Relaxed crystal structures

Mn2WSi (Fm-3m), relaxed in PBEsol:
{"group": "Fm-3m", "cell": {"a": 5.734}, "sites": [["Si", "4a", 0, 0, 0], ["W", "4b", 0.5, 0.5, 0.5], ["Mn", "8c", 0.25, 0.25, 0.25]]}
